Relaxed structures from a DFT study of O on C's site at the Si core of the basal 90° Shockley partial in SiC (P63mc)

They can include metastable forms and reference structures, such as a clean host or a free molecule. Learned potentials proposed many of the starting structures, and made any amorphous part.

The defect in the dipole's cell (C447OSi448), relaxed in r2SCAN:
896
Lattice="19.5527 -20.1928 -1.5565 17.7566 20.1928 1.5522 0 0 12.3107" pbc="T T T"
Si 8.978 -2.386 -0.185
C 8.893 -5.503 -0.062
C 17.575 -17.967 -0.013
Si 19.366 -17.343 -0.009
C 19.451 -15.449 -0.01
Si 15.934 -14.798 -0.009
Si 21.24 -14.823 -0.012
C 15.967 -12.907 -0.01
C 21.282 -12.92 -0.015
Si 14.203 -12.277 -0.009
Si 19.51 -12.287 -0.013
Si 24.852 -12.308 -0.023
C 14.204 -10.404 -0.01
C 19.522 -10.394 -0.013
C 24.867 -10.396 -0.02
Si 12.429 -9.792 -0.011
Si 17.743 -9.766 -0.011
Si 28.435 -9.764 -0.023
Si 23.088 -9.749 -0.016
C 12.414 -7.918 -0.017
C 17.725 -7.872 -0.011
C 23.087 -7.834 -0.015
C 28.448 -7.836 -0.021
Si 8.886 -7.352 -0.033
Si 14.174 -7.285 -0.011
Si 19.495 -7.238 -0.011
Si 24.873 -7.183 -0.019
Si 30.245 -7.222 -0.022
C 14.134 -5.407 -0.008
C 19.444 -5.347 -0.009
C 24.855 -5.259 -0.02
C 30.281 -5.317 -0.024
Si 10.648 -4.888 -0.018
Si 5.412 -4.81 -0.021
Si 15.879 -4.749 -0.006
Si 21.211 -4.7 -0.013
Si 32.097 -4.705 -0.019
Si 26.653 -4.572 -0.026
C 10.656 -3.057 -0.009
C 5.494 -2.924 -0.019
C 15.778 -2.857 0.002
C 21.095 -2.803 -0.014
C 32.191 -2.801 -0.02
C 26.643 -2.574 -0.036
Si 13.992 -2.255 0.004
Si 3.793 -2.236 0.01
Si 19.271 -2.194 -0.005
Si 24.683 -2.079 -0.021
Si 30.41 -2.14 -0.043
C 13.786 -0.368 0.028
C 19.055 -0.309 0.001
C 36.012 -0.306 -0.007
C 4.056 -0.344 0.07
Si 5.933 0.244 0.122
Si 11.991 0.227 0.071
Si 27.088 0.67 0.534
Si 9.407 0.204 1.201
C 8.075 -3.027 1.363
C 8.966 2.094 1.412
C 20.228 -17.98 1.533
Si 22.037 -17.361 1.536
C 22.116 -15.465 1.528
C 16.802 -15.435 1.529
Si 18.58 -14.809 1.528
Si 23.917 -14.85 1.52
C 13.322 -12.885 1.531
C 18.621 -12.912 1.526
C 23.952 -12.938 1.518
Si 16.854 -12.283 1.528
Si 22.177 -12.293 1.522
C 11.549 -10.41 1.531
C 16.86 -10.399 1.527
C 22.193 -10.39 1.523
C 27.54 -10.409 1.515
Si 9.773 -9.806 1.528
Si 15.085 -9.778 1.529
Si 20.411 -9.759 1.526
Si 25.763 -9.75 1.518
C 9.767 -7.942 1.514
C 15.066 -7.894 1.527
C 20.399 -7.857 1.527
C 25.768 -7.824 1.519
Si 11.532 -7.326 1.528
Si 16.828 -7.257 1.529
Si 22.176 -7.217 1.524
Si 27.554 -7.177 1.514
C 6.26 -5.453 1.516
C 11.513 -5.465 1.53
C 16.778 -5.371 1.531
C 22.134 -5.319 1.524
C 27.563 -5.245 1.512
Si 8.033 -4.876 1.458
Si 13.246 -4.788 1.53
Si 18.533 -4.724 1.531
Si 23.911 -4.659 1.517
Si 29.395 -4.657 1.514
C 2.893 -2.869 1.54
C 13.171 -2.898 1.542
C 18.419 -2.83 1.534
C 23.806 -2.758 1.511
C 29.466 -2.757 1.511
Si 6.376 -2.357 1.526
Si 11.399 -2.312 1.526
Si 16.614 -2.216 1.542
Si 21.952 -2.165 1.527
Si 33.131 -2.181 1.524
Si 27.675 -2.073 1.544
C 21.682 -0.284 1.544
C 33.367 -0.287 1.504
Si 19.884 0.334 1.548
Si 35.164 0.333 1.525
Si 29.94 0.392 1.519
Si 25.017 0.578 1.473
Si 5.179 2.797 1.543
Si 10.75 2.756 1.514
Si 16.148 2.822 1.548
Si 31.854 2.89 1.547
C 5.246 4.698 1.533
C 10.685 4.658 1.529
C 16.064 4.712 1.544
C 31.916 4.776 1.547
Si 7.054 5.307 1.506
Si 12.467 5.313 1.538
Si 17.832 5.358 1.547
C 7.076 7.229 1.522
C 12.443 7.223 1.538
C 17.796 7.253 1.546
C 28.422 7.328 1.549
Si 10.653 7.85 1.534
Si 16.011 7.869 1.543
C 10.659 9.767 1.536
C 16.008 9.763 1.542
C 21.326 9.773 1.545
C 26.643 9.781 1.543
Si 14.231 10.398 1.54
Si 19.556 10.401 1.544
Si 24.867 10.389 1.544
C 14.256 12.303 1.54
C 19.573 12.29 1.543
C 24.868 12.255 1.537
Si 16.044 12.927 1.542
Si 21.349 12.903 1.542
C 16.103 14.821 1.545
C 21.393 14.784 1.542
Si 17.897 15.45 1.547
Si 16.263 17.992 1.549
C 11.157 -0.422 1.592
C 1.346 -0.316 1.55
C 16.392 -0.331 1.561
Si 3.152 0.304 1.567
Si 14.57 0.284 1.584
C 3.351 2.195 1.55
C 14.379 2.177 1.551
C 19.712 2.226 1.55
C 30.079 2.285 1.565
C 24.876 2.434 1.571
Si 21.449 2.879 1.555
Si 26.633 3.045 1.639
C 21.385 4.762 1.556
C 26.649 4.882 1.592
Si 23.132 5.428 1.568
Si 28.42 5.466 1.557
C 23.112 7.301 1.557
Si 21.335 7.898 1.55
Si 26.647 7.921 1.555
C 18.012 17.346 1.553
C 28.163 -0.222 1.708
C 6.747 -0.521 1.758
C 8.279 -0.527 2.472
Si 8.812 -2.357 2.906
Si 8.886 -7.338 3.048
C 8.882 -5.479 3.021
Si 26.631 -4.609 3.047
C 26.58 -2.671 3.028
Si 24.688 -2.107 3.035
C 30.818 -0.252 3.016
C 24.375 -0.225 3.033
Si 7.939 2.719 2.97
C 7.952 4.641 3.024
C 17.569 -17.966 3.068
Si 19.361 -17.342 3.07
C 19.448 -15.448 3.068
Si 15.943 -14.786 3.07
Si 21.237 -14.822 3.065
C 15.974 -12.9 3.068
C 21.28 -12.919 3.062
Si 14.205 -12.281 3.072
Si 19.509 -12.287 3.065
Si 24.854 -12.31 3.053
C 14.206 -10.407 3.069
C 19.521 -10.394 3.065
C 24.868 -10.396 3.057
Si 12.432 -9.797 3.069
Si 17.742 -9.767 3.067
Si 23.087 -9.752 3.061
Si 28.434 -9.759 3.054
C 12.421 -7.928 3.062
C 17.724 -7.874 3.067
C 23.082 -7.84 3.063
C 28.445 -7.827 3.056
Si 14.176 -7.286 3.065
Si 19.494 -7.239 3.066
Si 24.865 -7.192 3.059
Si 30.24 -7.209 3.063
C 14.138 -5.408 3.065
C 19.443 -5.349 3.068
C 24.841 -5.279 3.056
C 30.27 -5.292 3.068
Si 5.413 -4.815 3.065
Si 10.622 -4.832 3.05
Si 15.879 -4.747 3.071
Si 21.21 -4.703 3.065
Si 32.096 -4.702 3.064
C 5.5 -2.938 3.073
C 10.579 -2.937 3.056
C 15.775 -2.854 3.079
C 21.093 -2.809 3.067
C 32.191 -2.807 3.07
Si 3.789 -2.246 3.08
Si 13.983 -2.249 3.086
Si 19.27 -2.196 3.074
Si 30.42 -2.117 3.057
C 13.701 -0.367 3.141
C 3.974 -0.348 3.11
C 19.044 -0.312 3.08
C 36.004 -0.303 3.076
Si 5.766 0.241 3.146
Si 0.505 0.321 3.093
Si 17.244 0.312 3.09
Si 22.531 0.37 3.07
Si 32.564 0.355 3.053
C 6.066 2.132 3.066
C 11.66 2.118 3.086
C 17.063 2.205 3.086
C 22.336 2.258 3.095
C 32.705 2.251 3.08
Si 13.45 2.781 3.09
Si 18.815 2.848 3.086
Si 34.481 2.868 3.079
Si 24.046 2.955 3.125
Si 29.27 2.997 3.1
C 13.374 4.679 3.08
C 18.734 4.734 3.086
C 24.016 4.823 3.117
C 29.293 4.849 3.089
Si 9.756 5.277 3.063
Si 15.153 5.334 3.083
Si 20.491 5.383 3.092
Si 31.065 5.433 3.086
Si 25.769 5.465 3.127
C 9.756 7.206 3.071
C 15.121 7.237 3.082
C 20.458 7.27 3.089
C 25.762 7.326 3.102
Si 7.977 7.862 3.064
Si 13.332 7.857 3.079
Si 18.679 7.882 3.085
Si 23.988 7.917 3.095
Si 29.308 7.919 3.088
C 13.334 9.762 3.079
C 18.671 9.768 3.082
C 23.982 9.78 3.085
Si 11.556 10.412 3.076
Si 16.898 10.399 3.081
Si 22.21 10.398 3.084
C 11.577 12.331 3.079
C 16.922 12.297 3.081
C 22.218 12.276 3.081
Si 13.373 12.943 3.078
Si 18.702 12.92 3.082
Si 23.992 12.872 3.075
C 13.423 14.842 3.08
C 18.758 14.809 3.084
Si 20.543 15.43 3.084
Si 15.231 15.463 3.083
C 15.341 17.361 3.087
Si 18.916 17.98 3.093
Si 11.821 0.218 3.187
C 27.512 2.385 3.16
Si 27.873 0.57 3.447
Si 8.341 0.213 4.293
C 8.061 -3.006 4.496
Si 29.97 0.532 4.477
C 8.794 2.081 4.502
C 20.226 -17.978 4.608
Si 22.033 -17.359 4.61
C 22.115 -15.463 4.602
C 16.797 -15.438 4.609
Si 18.577 -14.811 4.608
Si 23.916 -14.849 4.594
C 13.318 -12.896 4.61
C 18.62 -12.914 4.606
C 23.952 -12.937 4.593
Si 16.853 -12.284 4.609
Si 22.177 -12.294 4.6
C 11.549 -10.415 4.608
C 16.86 -10.4 4.608
C 22.192 -10.392 4.6
C 27.539 -10.411 4.59
Si 9.774 -9.808 4.603
Si 15.084 -9.779 4.608
Si 20.411 -9.76 4.604
Si 25.762 -9.752 4.596
C 9.768 -7.945 4.587
C 15.065 -7.893 4.606
C 20.397 -7.858 4.605
C 25.764 -7.828 4.598
Si 11.531 -7.324 4.592
Si 16.828 -7.257 4.607
Si 22.175 -7.22 4.603
Si 27.549 -7.179 4.596
C 6.261 -5.459 4.598
C 11.511 -5.459 4.583
C 16.778 -5.371 4.609
C 22.133 -5.321 4.604
C 27.541 -5.246 4.598
Si 8.024 -4.867 4.557
Si 13.252 -4.8 4.604
Si 18.533 -4.725 4.609
Si 23.912 -4.664 4.598
Si 29.347 -4.61 4.593
C 2.896 -2.863 4.62
C 13.186 -2.919 4.614
C 18.419 -2.832 4.614
C 23.817 -2.759 4.591
C 29.344 -2.635 4.587
Si 11.419 -2.365 4.626
Si 6.38 -2.298 4.609
Si 16.616 -2.217 4.618
Si 21.956 -2.168 4.604
Si 33.135 -2.179 4.602
Si 27.385 -2.064 4.637
C 1.36 -0.316 4.641
C 16.407 -0.331 4.628
C 21.685 -0.288 4.596
C 33.361 -0.286 4.608
Si 14.595 0.286 4.643
Si 19.886 0.332 4.612
Si 35.158 0.335 4.617
Si 25.108 0.397 4.619
C 3.365 2.19 4.634
C 14.394 2.179 4.624
C 19.71 2.224 4.624
C 24.944 2.296 4.645
C 30.131 2.384 4.628
Si 10.681 2.683 4.598
Si 5.199 2.783 4.627
Si 16.156 2.825 4.624
Si 21.448 2.874 4.63
Si 31.884 2.93 4.623
C 10.652 4.617 4.608
C 5.253 4.688 4.613
C 16.067 4.714 4.622
C 21.384 4.76 4.631
C 31.934 4.803 4.623
Si 7.061 5.294 4.585
Si 12.449 5.293 4.615
Si 17.834 5.359 4.624
Si 23.129 5.431 4.641
Si 28.42 5.445 4.641
C 7.078 7.221 4.599
C 12.434 7.213 4.616
C 17.796 7.254 4.623
C 23.108 7.302 4.633
C 28.422 7.314 4.629
Si 10.65 7.851 4.611
Si 16.011 7.87 4.62
Si 21.334 7.899 4.628
Si 26.649 7.917 4.637
C 10.657 9.769 4.612
C 16.008 9.764 4.619
C 21.326 9.774 4.623
C 26.643 9.777 4.622
Si 14.231 10.4 4.617
Si 19.556 10.401 4.622
Si 24.869 10.391 4.622
C 14.257 12.306 4.617
C 19.573 12.289 4.621
C 24.87 12.259 4.614
Si 16.045 12.928 4.619
Si 21.348 12.902 4.62
C 16.103 14.822 4.621
C 21.392 14.782 4.621
Si 17.898 15.451 4.624
C 18.011 17.349 4.631
Si 16.261 17.993 4.627
C 6.595 -0.402 4.687
Si 3.18 0.299 4.667
Si 26.658 2.977 4.695
C 26.653 4.837 4.66
C 11.027 -0.536 4.836
C 26.881 -0.231 4.789
C 9.485 -0.555 5.512
Si 8.978 -2.386 5.971
C 17.57 -17.969 6.145
Si 19.363 -17.344 6.147
C 19.449 -15.45 6.146
Si 15.928 -14.802 6.148
Si 21.239 -14.824 6.143
C 15.965 -12.911 6.146
C 21.281 -12.921 6.14
Si 14.199 -12.285 6.149
Si 19.51 -12.289 6.143
Si 24.852 -12.31 6.131
C 14.203 -10.408 6.146
C 19.521 -10.396 6.143
C 24.866 -10.398 6.135
Si 12.429 -9.794 6.145
Si 17.743 -9.767 6.145
Si 23.085 -9.755 6.139
Si 28.435 -9.766 6.129
C 12.414 -7.919 6.139
C 17.724 -7.873 6.145
C 23.079 -7.843 6.141
C 28.448 -7.84 6.129
Si 8.886 -7.352 6.122
Si 14.174 -7.285 6.145
Si 19.494 -7.24 6.145
Si 24.862 -7.198 6.139
Si 30.241 -7.216 6.124
C 8.893 -5.503 6.093
C 14.135 -5.407 6.147
C 19.443 -5.349 6.147
C 24.835 -5.286 6.143
C 30.271 -5.301 6.115
Si 10.648 -4.888 6.137
Si 5.412 -4.81 6.134
Si 15.879 -4.75 6.149
Si 21.209 -4.703 6.145
Si 32.09 -4.698 6.132
C 10.656 -3.057 6.147
C 5.494 -2.924 6.136
C 21.096 -2.806 6.147
C 32.174 -2.793 6.128
Si 30.385 -2.118 6.115
C 24.237 -0.256 6.127
C 30.643 -0.226 6.084
Si 22.492 0.357 6.141
Si 32.491 0.364 6.126
C 11.687 2.119 6.141
Si 7.951 2.722 6.089
C 7.955 4.644 6.123
Si 9.757 5.28 6.142
C 9.757 7.207 6.148
Si 7.977 7.862 6.141
C 11.579 12.325 6.15
Si 26.628 -4.629 6.16
C 15.778 -2.858 6.157
C 26.57 -2.701 6.197
Si 13.992 -2.256 6.159
Si 3.794 -2.236 6.165
Si 19.273 -2.196 6.153
Si 24.654 -2.114 6.161
C 13.786 -0.368 6.184
C 4.056 -0.344 6.226
C 19.058 -0.311 6.162
C 36.008 -0.305 6.151
Si 11.991 0.227 6.226
Si 0.497 0.322 6.168
Si 17.241 0.312 6.171
C 6.097 2.141 6.182
C 17.062 2.204 6.166
C 32.688 2.25 6.161
C 22.335 2.252 6.16
C 27.503 2.354 6.241
Si 13.462 2.793 6.154
Si 18.816 2.844 6.164
Si 24.054 2.944 6.167
Si 29.257 2.938 6.187
Si 34.471 2.863 6.161
C 13.379 4.686 6.155
C 18.733 4.732 6.164
C 24.018 4.812 6.169
C 29.285 4.812 6.177
Si 15.156 5.338 6.158
Si 20.491 5.38 6.167
Si 25.778 5.436 6.199
Si 31.055 5.417 6.165
C 15.122 7.239 6.158
C 20.458 7.268 6.166
C 25.766 7.307 6.178
Si 13.332 7.856 6.154
Si 18.679 7.882 6.163
Si 23.992 7.91 6.17
Si 29.307 7.913 6.167
C 13.335 9.76 6.153
C 18.672 9.768 6.16
C 23.985 9.776 6.161
Si 11.557 10.409 6.151
Si 16.899 10.399 6.158
Si 22.211 10.395 6.161
C 16.922 12.297 6.158
C 22.219 12.274 6.158
Si 13.374 12.943 6.155
Si 18.702 12.92 6.16
Si 23.994 12.869 6.154
C 13.426 14.842 6.157
C 18.759 14.81 6.162
Si 20.544 15.432 6.162
Si 15.232 15.463 6.16
C 15.342 17.361 6.164
Si 18.918 17.981 6.173
Si 5.933 0.244 6.277
Si 27.177 0.534 6.528
Si 9.407 0.204 7.356
C 8.075 -3.027 7.518
Si 8.033 -4.876 7.613
Si 25.092 0.552 7.577
C 8.966 2.094 7.567
C 20.227 -17.981 7.688
Si 22.036 -17.362 7.691
C 22.116 -15.466 7.683
C 16.797 -15.439 7.685
Si 23.917 -14.851 7.675
Si 18.577 -14.811 7.683
C 13.315 -12.901 7.687
C 18.619 -12.914 7.682
C 23.952 -12.939 7.673
Si 16.852 -12.286 7.683
Si 22.177 -12.295 7.678
C 11.548 -10.416 7.685
C 16.86 -10.401 7.683
C 22.192 -10.394 7.679
C 27.541 -10.413 7.669
Si 9.773 -9.808 7.682
Si 15.084 -9.781 7.684
Si 20.41 -9.761 7.682
Si 25.762 -9.756 7.673
C 9.767 -7.943 7.668
C 15.066 -7.896 7.682
C 20.396 -7.86 7.683
C 25.766 -7.835 7.676
Si 11.532 -7.326 7.683
Si 16.828 -7.258 7.684
Si 22.173 -7.223 7.681
Si 27.557 -7.2 7.673
C 6.26 -5.454 7.671
C 11.513 -5.465 7.685
C 16.778 -5.372 7.687
C 22.128 -5.325 7.683
C 27.57 -5.288 7.673
Si 13.246 -4.789 7.685
Si 18.532 -4.725 7.687
Si 23.905 -4.671 7.685
Si 29.4 -4.679 7.671
C 2.893 -2.869 7.695
C 13.171 -2.898 7.697
C 18.418 -2.832 7.691
C 23.795 -2.769 7.695
C 29.475 -2.788 7.669
Si 6.376 -2.357 7.681
Si 11.399 -2.312 7.682
Si 16.614 -2.217 7.698
Si 21.953 -2.171 7.692
Si 33.13 -2.182 7.672
Si 27.675 -2.123 7.697
C 11.156 -0.422 7.747
C 1.345 -0.316 7.705
C 16.392 -0.332 7.717
C 21.706 -0.287 7.701
C 33.349 -0.287 7.662
Si 3.152 0.303 7.722
Si 14.57 0.284 7.74
Si 19.896 0.333 7.704
Si 35.153 0.333 7.682
Si 29.899 0.376 7.687
C 3.351 2.195 7.705
C 14.379 2.176 7.706
C 19.717 2.224 7.702
C 30.063 2.268 7.723
C 24.887 2.396 7.721
Si 5.179 2.797 7.698
Si 10.75 2.756 7.67
Si 16.148 2.822 7.703
Si 21.456 2.874 7.7
Si 31.837 2.881 7.706
C 5.246 4.698 7.688
C 10.685 4.657 7.684
C 16.063 4.712 7.699
C 21.387 4.758 7.706
C 26.658 4.822 7.749
C 31.909 4.768 7.704
Si 7.054 5.307 7.661
Si 12.467 5.313 7.694
Si 17.832 5.358 7.701
Si 23.135 5.422 7.709
Si 28.416 5.438 7.717
C 7.076 7.229 7.677
C 12.442 7.223 7.693
C 17.795 7.252 7.701
C 23.111 7.296 7.706
C 28.421 7.309 7.705
Si 10.653 7.849 7.688
Si 16.01 7.869 7.698
Si 21.336 7.896 7.703
Si 26.65 7.914 7.711
C 10.659 9.765 7.689
C 16.008 9.763 7.697
C 21.327 9.772 7.7
C 26.644 9.776 7.698
Si 14.231 10.398 7.694
Si 19.557 10.4 7.699
Si 24.869 10.387 7.699
C 14.257 12.303 7.693
C 19.574 12.29 7.698
C 24.869 12.254 7.692
Si 16.044 12.927 7.696
Si 21.349 12.902 7.697
C 16.103 14.821 7.698
C 21.393 14.783 7.698
Si 17.897 15.45 7.701
C 18.011 17.346 7.707
Si 16.263 17.992 7.703
Si 26.655 2.948 7.799
C 6.747 -0.521 7.913
C 28.158 -0.284 7.854
C 8.279 -0.527 8.627
Si 8.811 -2.357 9.061
Si 7.939 2.718 9.126
C 17.568 -17.968 9.222
Si 19.361 -17.343 9.224
C 19.447 -15.449 9.222
Si 15.938 -14.791 9.224
Si 21.237 -14.822 9.22
C 15.971 -12.904 9.223
C 21.28 -12.92 9.218
Si 14.202 -12.285 9.224
Si 19.508 -12.288 9.221
Si 24.854 -12.312 9.209
C 14.205 -10.41 9.223
C 19.521 -10.395 9.221
C 24.868 -10.399 9.214
Si 12.432 -9.798 9.222
Si 17.742 -9.768 9.222
Si 23.086 -9.756 9.217
Si 28.435 -9.767 9.211
C 12.42 -7.929 9.216
C 17.724 -7.874 9.223
C 23.08 -7.846 9.219
C 28.449 -7.842 9.215
Si 8.885 -7.339 9.202
Si 14.176 -7.286 9.219
Si 19.494 -7.24 9.222
Si 24.863 -7.203 9.216
Si 30.247 -7.228 9.213
C 8.882 -5.479 9.176
C 14.137 -5.408 9.22
C 19.442 -5.35 9.225
C 24.839 -5.297 9.217
C 30.287 -5.327 9.213
Si 5.413 -4.816 9.22
Si 10.622 -4.832 9.205
Si 15.878 -4.748 9.226
Si 21.207 -4.704 9.223
Si 32.104 -4.713 9.214
Si 26.635 -4.644 9.198
C 5.5 -2.938 9.228
C 10.579 -2.937 9.212
C 15.774 -2.854 9.234
C 21.088 -2.81 9.227
C 32.213 -2.818 9.215
C 26.596 -2.74 9.163
Si 3.788 -2.246 9.235
Si 13.983 -2.249 9.241
Si 19.269 -2.197 9.231
Si 24.726 -2.119 9.204
Si 30.448 -2.149 9.207
C 19.048 -0.313 9.233
C 30.783 -0.266 9.193
C 36.001 -0.305 9.229
C 24.478 -0.215 9.206
Si 0.503 0.32 9.248
Si 17.246 0.312 9.244
Si 32.54 0.35 9.215
Si 22.558 0.376 9.218
C 6.066 2.132 9.221
C 11.66 2.118 9.241
C 17.065 2.205 9.24
C 32.693 2.244 9.238
C 22.338 2.26 9.244
Si 13.45 2.781 9.245
Si 18.817 2.848 9.238
Si 34.471 2.864 9.235
C 7.952 4.641 9.179
C 13.374 4.679 9.236
C 18.735 4.734 9.24
Si 9.756 5.277 9.218
Si 15.153 5.334 9.239
Si 20.492 5.382 9.243
Si 31.048 5.41 9.243
C 9.757 7.204 9.226
C 15.121 7.237 9.237
C 20.459 7.269 9.242
Si 7.977 7.861 9.219
Si 13.332 7.856 9.234
Si 18.679 7.882 9.239
Si 23.99 7.911 9.245
Si 29.305 7.912 9.242
C 13.334 9.76 9.233
C 18.672 9.768 9.237
C 23.983 9.776 9.238
Si 11.556 10.409 9.227
Si 16.898 10.399 9.236
Si 22.211 10.396 9.238
C 11.577 12.327 9.224
C 16.922 12.296 9.235
C 22.219 12.275 9.236
Si 13.373 12.942 9.229
Si 18.702 12.92 9.237
Si 23.993 12.871 9.23
C 13.424 14.841 9.226
C 18.758 14.809 9.239
Si 20.543 15.43 9.239
Si 15.23 15.463 9.234
C 15.34 17.362 9.236
Si 18.916 17.98 9.248
C 13.7 -0.367 9.296
C 3.974 -0.348 9.264
Si 5.767 0.241 9.301
Si 11.821 0.218 9.343
Si 29.221 2.925 9.267
Si 24.038 2.975 9.254
C 24.013 4.832 9.257
C 29.274 4.803 9.25
Si 25.776 5.447 9.27
C 25.765 7.314 9.252
C 27.477 2.231 9.35
Si 27.839 0.238 9.726
Si 8.341 0.213 10.448
Si 27.616 -2.079 10.623
C 23.952 -12.937 10.749
C 27.54 -10.413 10.748
C 9.768 -7.944 10.741
Si 11.531 -7.324 10.746
C 11.511 -5.459 10.738
C 27.561 -5.255 10.75
Si 8.024 -4.867 10.712
Si 29.389 -4.659 10.744
C 8.061 -3.006 10.651
C 23.827 -2.751 10.746
C 29.455 -2.748 10.729
C 21.698 -0.282 10.745
Si 29.935 0.506 10.68
C 8.794 2.081 10.657
Si 7.061 5.293 10.74
C 20.227 -17.979 10.762
Si 22.034 -17.359 10.765
C 22.115 -15.463 10.758
C 16.797 -15.439 10.763
Si 18.578 -14.812 10.762
Si 23.916 -14.849 10.75
C 13.319 -12.892 10.766
C 18.62 -12.914 10.761
Si 16.853 -12.284 10.762
Si 22.177 -12.294 10.756
C 11.549 -10.412 10.761
C 16.859 -10.4 10.762
C 22.193 -10.392 10.758
Si 9.773 -9.807 10.757
Si 15.084 -9.778 10.761
Si 20.411 -9.759 10.759
Si 25.763 -9.754 10.752
C 15.065 -7.893 10.76
C 20.399 -7.856 10.761
C 25.768 -7.83 10.754
Si 16.827 -7.257 10.762
Si 22.177 -7.217 10.758
Si 27.554 -7.185 10.753
C 6.26 -5.459 10.753
C 16.777 -5.371 10.764
C 22.136 -5.317 10.759
Si 13.252 -4.8 10.759
Si 18.532 -4.725 10.764
Si 23.917 -4.659 10.752
C 2.895 -2.864 10.775
C 13.185 -2.919 10.769
C 18.416 -2.832 10.769
Si 11.418 -2.365 10.782
Si 6.38 -2.298 10.764
Si 16.615 -2.217 10.773
Si 21.962 -2.166 10.756
Si 33.141 -2.186 10.756
C 6.595 -0.402 10.843
C 1.361 -0.317 10.795
C 16.406 -0.331 10.781
C 33.361 -0.292 10.76
Si 3.18 0.299 10.821
Si 14.595 0.286 10.797
Si 19.889 0.334 10.762
Si 35.157 0.332 10.77
Si 24.99 0.549 10.814
C 3.365 2.189 10.789
C 14.395 2.179 10.779
C 19.71 2.226 10.777
C 24.886 2.381 10.805
C 30.112 2.359 10.797
Si 10.681 2.683 10.753
Si 5.199 2.783 10.782
Si 16.157 2.825 10.778
Si 21.446 2.879 10.781
Si 31.867 2.918 10.779
Si 26.65 2.964 10.838
C 10.652 4.617 10.764
C 5.253 4.688 10.769
C 16.068 4.714 10.777
C 21.384 4.762 10.783
C 26.651 4.83 10.812
C 31.926 4.793 10.78
Si 12.45 5.293 10.771
Si 17.835 5.359 10.779
Si 23.127 5.438 10.789
Si 28.416 5.438 10.792
C 7.079 7.221 10.755
C 12.435 7.212 10.771
C 17.797 7.253 10.778
C 23.108 7.307 10.785
C 28.421 7.309 10.783
Si 10.652 7.85 10.766
Si 16.012 7.87 10.775
Si 21.334 7.9 10.781
Si 26.649 7.917 10.786
C 10.66 9.766 10.767
C 16.008 9.764 10.774
C 21.325 9.775 10.777
C 26.644 9.777 10.775
Si 14.231 10.4 10.771
Si 19.555 10.401 10.777
Si 24.869 10.389 10.776
C 14.256 12.305 10.77
C 19.573 12.29 10.776
C 24.869 12.258 10.769
Si 16.044 12.928 10.773
Si 21.348 12.902 10.775
C 16.102 14.822 10.774
C 21.392 14.782 10.776
Si 17.897 15.451 10.778
C 18.01 17.349 10.785
Si 16.26 17.992 10.78
C 11.027 -0.536 10.991
O 26.61 0.244 11.23
C 9.485 -0.555 11.668
C 30.663 -0.245 12.248
Si 7.951 2.722 12.245
C 24.22 -0.218 12.288
Si 0.499 0.322 12.322
Si 17.239 0.312 12.323
Si 22.466 0.371 12.306
Si 32.503 0.357 12.282
C 6.097 2.141 12.338
C 11.687 2.119 12.297
C 17.062 2.205 12.321
C 32.69 2.246 12.314
C 22.32 2.265 12.323
Si 13.462 2.793 12.309
Si 18.816 2.845 12.32
Si 34.473 2.862 12.314
Si 24.022 2.989 12.337
Si 29.257 2.955 12.349
C 7.955 4.644 12.279
C 13.379 4.686 12.311
C 18.735 4.733 12.319
C 24.008 4.842 12.331
C 29.286 4.824 12.334
Si 9.757 5.28 12.298
Si 15.157 5.337 12.313
Si 20.492 5.382 12.323
Si 31.057 5.422 12.32
Si 25.772 5.455 12.343
C 9.758 7.207 12.304
C 15.123 7.238 12.313
C 20.459 7.27 12.321
C 25.765 7.319 12.327
Si 7.977 7.861 12.297
Si 13.333 7.855 12.309
Si 18.679 7.882 12.318
Si 23.989 7.914 12.325
Si 29.307 7.918 12.318
C 13.336 9.759 12.309
C 18.671 9.768 12.316
C 23.982 9.778 12.316
Si 11.558 10.406 12.307
Si 16.898 10.399 12.314
Si 22.21 10.397 12.316
C 11.581 12.319 12.309
C 16.921 12.297 12.313
C 22.218 12.275 12.314
Si 13.375 12.939 12.311
Si 18.701 12.921 12.315
Si 23.993 12.869 12.309
C 13.429 14.837 12.313
C 18.758 14.81 12.317
Si 20.543 15.432 12.317
Si 15.234 15.461 12.316
C 15.347 17.359 12.32
Si 18.917 17.98 12.328
C 27.492 2.414 12.431
